Relaxed surfaces of V3Mn3C (Fd-3m)

Miller indices refer to the conventional cell with roughly a = 10.7 Å. A slab's termination, or an adsorbate's site, needn't be the most stable one. Unless it was free, the lattice is the bulk crystal's, which may come from another functional.

A (111) slab (8 C, 24 Mn and 24 V atoms, net moment 1.7 μB), relaxed in r2SCAN with the first 21 atoms held:
56
Lattice="7.7771 0 0 -3.8885 6.7352 0 0 0 25.8102" pbc="T T F"
Mn 1.944 1.123 10.83
C 5.833 1.123 10.83
Mn 0 4.49 10.83
Mn 3.889 4.49 10.83
Mn -1.944 5.613 11.705
V 4.401 0.296 12.042
V 7.265 0.296 12.042
V 5.833 2.776 12.042
Mn 0.582 2.581 12.18
Mn 3.307 2.581 12.18
Mn 1.944 4.941 12.18
V 1.944 0.531 13.63
V -0.512 4.786 13.63
V 4.401 4.786 13.63
C 0 0 14.005
C 3.889 0 14.005
C -1.944 3.368 14.005
Mn 1.944 3.368 14.005
V -0.512 1.949 14.381
V 4.401 1.949 14.381
V 1.944 6.204 14.381
Mn -1.944 5.613 7.391
V 4.444 0.321 7.516
V 7.222 0.321 7.516
V 5.833 2.727 7.516
C 0.046 2.272 7.572
C 3.842 2.272 7.572
C 1.944 5.559 7.572
V 1.944 1.749 8.126
V 0.542 4.177 8.126
V 3.346 4.177 8.126
Mn -1.944 4.084 9.436
Mn -3.268 6.377 9.436
Mn -0.62 6.377 9.436
V -0.489 1.963 9.7
V 4.377 1.963 9.7
V 1.944 6.177 9.7
Mn 1.944 3.368 9.94
Mn 1.944 1.802 15.888
Mn 0.588 4.15 15.888
Mn 3.3 4.15 15.888
V -1.944 3.923 15.951
V -3.408 6.458 15.951
V -0.481 6.458 15.951
Mn 5.833 1.123 16.308
C -1.944 5.613 17.144
Mn -0.055 2.213 17.187
Mn 3.943 2.213 17.187
Mn 1.944 5.676 17.187
V 1.944 0.554 18.201
Mn 1.944 3.368 18.23
V -0.492 4.774 18.201
V 4.381 4.774 18.201
Mn 4.44 0.318 18.689
Mn 7.226 0.318 18.689
Mn 5.833 2.731 18.689

A (110) slab (12 C, 36 Mn and 36 V atoms, net moment 0.9 μB), relaxed in r2SCAN with the first 28 atoms held:
84
Lattice="7.7771 0 0 0 10.9985 0 0 0 24.8632" pbc="T T F"
C 0 0 11.169
C 3.889 0 11.169
V 5.833 0.65 11.169
Mn 4.47 3.161 11.169
Mn 7.195 3.161 11.169
V 1.944 3.4 11.169
Mn 0 5.499 11.169
Mn 3.889 5.499 11.169
V 5.833 7.599 11.169
Mn 0.582 7.837 11.169
Mn 3.307 7.837 11.169
V 1.944 10.348 11.169
Mn 5.833 5.088 12.531
Mn 1.944 5.911 12.531
V 0.512 1.375 12.6
V 3.376 1.375 12.6
V 4.401 9.624 12.6
V 7.265 9.624 12.6
C 1.944 2.75 13.113
Mn 5.833 2.75 13.113
Mn 1.944 8.249 13.113
C 5.833 8.249 13.113
V 0.512 4.124 13.625
V 3.376 4.124 13.625
V 4.401 6.874 13.625
V 7.265 6.874 13.625
Mn 5.833 0.411 13.695
Mn 1.944 10.587 13.695
Mn 0 0 7.036
Mn 3.889 0 7.036
Mn 4.467 2.473 7.136
Mn 7.199 2.473 7.136
Mn 0.578 8.526 7.136
Mn 3.31 8.526 7.136
V 1.944 2.049 7.444
C 0 5.499 7.415
C 3.889 5.499 7.415
V 5.833 8.949 7.444
V 5.833 4.962 7.532
V 1.944 6.037 7.532
Mn 5.833 0.346 8.548
Mn 1.944 10.652 8.548
V 0.489 4.125 8.756
V 3.399 4.125 8.756
V 4.378 6.874 8.756
V 7.288 6.874 8.756
Mn 5.833 2.72 9.166
Mn 1.944 8.278 9.166
C 1.944 2.764 9.267
C 5.833 8.234 9.267
V 0.486 1.353 9.717
V 3.402 1.353 9.717
V 4.375 9.645 9.717
V 7.291 9.645 9.717
Mn 5.833 5.031 9.878
Mn 1.944 5.967 9.878
Mn 0 0 15.003
Mn 3.889 0 15.003
V 1.944 2.075 15.016
V 5.833 4.831 15.037
C 0 5.499 15.042
C 3.889 5.499 15.042
V 1.944 6.168 15.037
V 5.833 8.924 15.016
Mn 4.495 2.354 15.136
Mn 7.171 2.354 15.136
Mn 0.606 8.645 15.136
Mn 3.282 8.645 15.136
V 0.499 4.118 16.438
V 3.39 4.118 16.438
V 4.388 6.88 16.438
V 7.278 6.88 16.438
Mn 5.833 0.429 16.506
Mn 1.944 10.57 16.506
C 1.944 2.893 17.136
C 5.833 8.105 17.136
Mn 5.833 2.871 17.194
Mn 1.944 8.128 17.194
V 0.517 1.46 17.278
V 3.371 1.46 17.278
V 4.406 9.539 17.278
V 7.26 9.539 17.278
Mn 5.833 5.257 17.756
Mn 1.944 5.741 17.756

A (100) slab (8 C, 24 Mn and 24 V atoms, net moment 2.7 μB), relaxed in r2SCAN with the first 23 atoms held:
56
Lattice="7.7771 0 0 0 7.7771 0 0 0 24.8337" pbc="T T F"
Mn 0.582 0 10.268
Mn 3.307 0 10.268
Mn 1.944 1.944 10.68
C 5.833 1.944 10.68
Mn 1.944 5.833 10.68
C 5.833 5.833 10.68
Mn 0.582 3.889 11.091
Mn 3.307 3.889 11.091
V 5.833 3.889 11.33
V 4.401 1.432 12.055
V 7.265 1.432 12.055
V 4.401 6.345 12.055
V 7.265 6.345 12.055
V 1.944 0 12.779
Mn 1.944 2.526 13.018
Mn 1.944 5.251 13.018
C 0 0 13.429
C 3.889 0 13.429
Mn 0 3.889 13.429
Mn 3.889 3.889 13.429
Mn 5.833 2.526 13.841
Mn 5.833 5.251 13.841
V 5.833 0 14.079
Mn 5.833 1.337 7.305
Mn 5.833 6.44 7.305
V 5.833 3.889 7.658
Mn 3.949 0 7.935
Mn 7.716 0 7.935
C -0.001 3.889 8.091
C 3.889 3.889 8.091
Mn 1.944 1.355 8.287
Mn 1.944 6.422 8.287
V 1.944 3.889 8.749
V 4.365 2.411 9.317
V 7.3 2.411 9.317
V 4.365 5.367 9.317
V 7.3 5.367 9.317
V 5.833 0 10.055
V 0.492 1.454 14.773
V 3.396 1.454 14.773
V 0.492 6.323 14.773
V 3.396 6.323 14.773
V 1.944 3.889 15.486
Mn 4.573 3.889 15.832
Mn 7.093 3.889 15.832
Mn 5.833 1.84 16.156
C 1.944 1.938 16.163
C 1.944 5.839 16.163
Mn 5.833 5.937 16.156
V 1.944 0 16.727
Mn 4.414 0 16.753
Mn 7.252 0 16.753
V 0.462 2.51 17.329
V 3.427 2.51 17.329
V 0.462 5.267 17.329
V 3.427 5.267 17.329
